Relaxed surfaces of GaCGeN (R3m)

Miller indices refer to the conventional cell with roughly a = 3.2 Å, c = 15.7 Å. A slab's termination, or an adsorbate's site, needn't be the most stable one. Unless it was free, the lattice is the bulk crystal's, which may come from another functional.

A (01-15) slab (14 C, 14 Ga, 14 Ge and 14 N atoms), relaxed in r2SCAN with the first 22 atoms held:
56
Lattice="6.4122 0 0 1.603 6.9888 0 0 0 28.5048" pbc="T T F"
C 1.603 1.151 11.419
C 4.809 1.151 11.419
Ga 1.603 4.798 12.171
Ga 4.809 4.798 12.171
N 3.206 3.66 12.401
N 6.412 3.66 12.401
Ge 1.603 0.385 13.212
Ge 4.809 0.385 13.212
C 1.603 6.301 13.499
C 4.809 6.301 13.499
Ga 3.206 2.959 14.252
Ga 6.412 2.959 14.252
N 1.603 1.821 14.481
N 4.809 1.821 14.481
Ge 1.603 5.535 15.293
Ge 4.809 5.535 15.293
C 3.206 4.462 15.58
C 6.412 4.462 15.58
Ga 1.603 1.121 16.333
Ga 4.809 1.121 16.333
N 1.603 6.972 16.562
N 4.809 6.972 16.562
Ge 6.413 6.374 6.396
C 5.746 4.776 7.403
C 7.08 4.78 7.407
N 4.806 0.47 8.212
N 1.609 0.36 8.253
Ga 3.155 1.377 8.261
Ga 6.464 1.365 8.32
Ge 1.531 4.074 9.015
Ge 4.881 4.06 9.005
C 3.202 3.086 9.246
C 6.415 2.959 9.449
Ga 3.212 6.609 10.052
Ga 6.408 6.624 10.055
N 1.596 5.502 10.309
N 4.818 5.492 10.305
Ge 3.203 2.245 11.112
Ge 6.415 2.204 11.182
Ge 3.237 3.679 17.373
Ge 6.383 3.68 17.361
C 1.603 2.662 17.594
C 4.812 2.543 17.762
Ga 1.611 6.276 18.407
Ga 4.799 6.292 18.403
N 3.216 5.146 18.61
N 6.4 5.182 18.65
Ge 1.616 1.993 19.39
Ge 4.801 1.746 19.703
C 3.065 0.755 19.826
C 6.558 0.755 19.822
Ga 6.382 4.155 20.302
Ga 3.219 4.312 20.476
N 1.603 3.381 20.666
N 4.797 3.321 20.753
Ge 3.206 6.827 20.922

A (11-20) slab (7 C, 7 Ga, 7 Ge and 7 N atoms), relaxed in r2SCAN:
28
Lattice="5.5547 0 0 -1.8505 5.2357 0 0 0 23.5583" pbc="T T F"
C 1.909 0.674 6.879
N 3.618 3.297 7.017
Ge 2.012 2.501 7.188
Ga -1.675 5.139 7.172
Ge 2.782 0.037 8.507
Ga -0.926 2.621 8.545
N 4.576 0.667 8.569
C 0.926 3.329 8.552
Ga -0.001 0.019 10.191
C 1.895 0.689 10.164
Ge 1.848 2.638 10.186
N 3.649 3.277 10.18
Ge 2.769 0.033 11.779
N 4.58 0.664 11.779
Ga 4.611 2.643 11.779
C 0.945 3.318 11.779
Ga -0.001 0.019 13.368
C 1.895 0.689 13.395
Ge 1.848 2.638 13.372
N 3.649 3.277 13.378
N 4.576 0.667 14.989
Ga -0.926 2.621 15.013
C 0.926 3.329 15.007
Ge 2.782 0.037 15.051
Ge 2.012 2.501 16.37
Ga -1.675 5.139 16.386
N 3.618 3.297 16.541
C 1.909 0.674 16.679

A (01-15) slab (7 C, 7 Ga, 7 Ge and 7 N atoms), relaxed in r2SCAN with the first 10 atoms held:
28
Lattice="3.2061 0 0 1.603 6.9888 0 0 0 27.7522" pbc="T T F"
N 3.206 2.186 11.361
Ge 3.206 5.9 12.172
C 1.603 4.828 12.459
Ga 3.206 1.486 13.212
N 1.603 0.348 13.441
Ge 1.603 4.062 14.253
C 3.206 2.989 14.54
Ga 3.206 6.636 15.293
N 1.603 5.498 15.522
Ge 3.206 2.223 16.334
N 3.206 5.811 7.211
Ga 1.603 6.752 7.229
Ge 1.603 2.577 8.01
C 3.206 1.522 8.215
Ga 3.206 5.117 9.024
N 1.603 3.994 9.289
Ge 3.206 0.756 10.114
C 3.206 6.66 10.358
Ga 1.603 3.324 11.154
C 1.603 1.14 16.589
Ga 1.603 4.752 17.367
N 3.206 3.659 17.577
Ge 1.603 0.441 18.452
C 1.603 6.334 18.663
N 1.603 1.841 19.627
Ga 3.206 2.824 19.562
Ge 1.603 5.319 20.306
C 3.206 4.501 20.704

A (10-11) slab (12 C, 12 Ga, 12 Ge and 12 N atoms), relaxed in r2SCAN with the first 20 atoms held:
48
Lattice="5.5547 0 0 1.8505 6.1394 0 0 0 29.327" pbc="T T F"
Ge 3.719 0.553 11.42
Ge 4.645 3.623 11.42
C 3.758 2.216 12.438
C 4.683 5.286 12.438
Ga 1.867 2.786 12.787
Ga 2.792 5.856 12.787
N 0.897 1.404 13.821
N 1.823 4.474 13.821
Ge 4.645 1.949 14.154
Ge 5.57 5.018 14.154
C 3.758 0.542 15.173
C 4.683 3.611 15.173
Ga 1.867 1.112 15.522
Ga 2.792 4.181 15.522
N 1.823 2.799 16.555
N 2.748 5.869 16.555
Ge 4.645 0.274 16.889
Ge 5.57 3.344 16.889
C 4.683 1.937 17.907
C 5.608 5.007 17.907
Ga 7.342 6.068 7.109
C 2.998 3.422 7.151
C 3.345 4.708 7.181
Ga 1.018 3.103 7.301
N 5.575 1.682 8.239
N 6.366 4.757 8.365
Ge 3.787 2.291 8.638
Ge 4.593 5.226 8.68
C 2.813 0.839 9.578
C 3.746 3.875 9.786
Ga 0.941 1.401 10.021
Ga 1.845 4.46 10.059
N 5.526 0.021 11.059
N 6.445 3.07 11.079
Ga 2.789 2.505 18.273
Ga 3.718 5.575 18.272
N 1.83 1.121 19.273
N 2.746 4.191 19.258
Ge 5.593 1.654 19.609
Ge 6.521 4.733 19.636
C 4.689 0.254 20.643
C 5.582 3.357 20.642
Ga 3.691 3.908 21.033
Ga 2.842 0.804 21.055
N 2.72 2.53 21.912
N 3.644 5.592 21.896
Ge 0.962 2.635 22.193
Ge 0.191 0.165 22.344

A (01-18) slab (7 C, 7 Ga, 7 Ge and 7 N atoms), relaxed in r2SCAN with the first 12 atoms held:
28
Lattice="3.2061 0 0 0 9.0692 0 0 0 23.6323" pbc="T T F"
N 0 1.12 10.177
Ga 1.603 2.281 10.215
C 0 5.706 10.249
Ge 1.603 6.816 10.215
Ga 0 0.014 11.818
Ge 0 4.549 11.819
N 1.603 7.922 11.78
C 1.603 3.439 11.852
Ge 1.603 2.282 13.422
N 0 5.656 13.384
Ga 1.603 6.816 13.421
C 0 1.172 13.456
C 0 1.196 7.004
N 0 5.651 6.952
Ga 1.603 6.57 7.177
Ge 1.603 2.096 7.256
N 1.603 3.435 8.556
Ga 0 4.581 8.557
C 1.603 7.981 8.614
Ge 0 9.063 8.565
N 1.603 3.413 14.974
Ge 0 0.036 15.086
Ga 0 4.536 15.067
C 1.603 8.011 15.114
Ga 1.603 2.124 16.419
Ge 1.603 6.565 16.426
N 0 1.214 16.604
C 0 5.645 16.701

A (11-23) slab (7 C, 7 Ga, 7 Ge and 7 N atoms), relaxed in r2SCAN with the first 10 atoms held:
28
Lattice="5.5547 0 0 0.9253 5.4755 0 0 0 24.4904" pbc="T T F"
N 3.676 4.072 10.597
Ga 3.72 0.31 10.802
C 0.982 5.466 11.389
Ge 0.944 1.718 11.569
N 2.751 1.412 12.13
Ga 3.72 3.126 12.335
C 5.611 2.806 12.922
Ge 0.944 4.534 13.101
N 2.751 4.228 13.662
Ga 2.795 0.466 13.868
Ge 2.727 3.88 7.017
N 4.503 3.899 7.597
Ga 5.511 5.404 7.972
C 1.897 5.338 8.218
Ge 1.892 1.642 8.412
N 3.67 1.243 9.064
Ga 4.657 2.932 9.248
C 0.989 2.654 9.855
Ge 1.893 4.393 10.023
C 4.688 0.105 14.419
Ge 5.562 1.852 14.626
N 1.788 1.67 15.154
Ga 2.752 3.39 15.469
C 4.362 2.401 16.113
Ge 5.819 5.057 16.355
Ga 2.169 0.713 16.827
N 2.021 4.638 16.755
C 4.044 1.367 16.936

A (11-26) slab (8 C, 8 Ga, 8 Ge and 8 N atoms), relaxed in r2SCAN with the first 16 atoms held:
32
Lattice="5.5531 0 0 1.851 6.1406 0 0 0 23.8768" pbc="T T F"
N 3.702 0.536 9.704
C 4.628 3.681 9.75
Ga 1.851 1.133 10.07
Ge 2.777 4.204 10.071
C 1.851 2.844 11.118
N 2.777 5.839 11.072
Ga 4.628 0.296 11.438
Ge 5.553 3.367 11.438
N 5.553 5.002 12.439
C 4.628 2.007 12.485
Ge 2.777 2.53 12.805
Ga 3.702 5.6 12.805
N 2.777 4.165 13.806
C 1.851 1.17 13.852
Ge 5.553 1.693 14.172
Ga 6.479 4.763 14.172
Ge 2.676 6.067 6.942
N 3.291 1.374 7.217
C 2.84 0.168 7.294
Ga 1.88 2.722 7.508
C 1.951 4.547 8.241
N 0.815 1.396 8.364
Ga 4.606 1.93 8.743
Ge 5.618 5.087 8.657
C 4.573 0.377 15.222
N 5.543 3.317 15.165
Ge 2.725 0.88 15.611
Ga 3.746 3.868 15.68
N 2.756 2.466 16.537
C 3.667 5.63 16.529
Ga 1.195 3.426 16.695
Ge 1.854 5.763 16.738
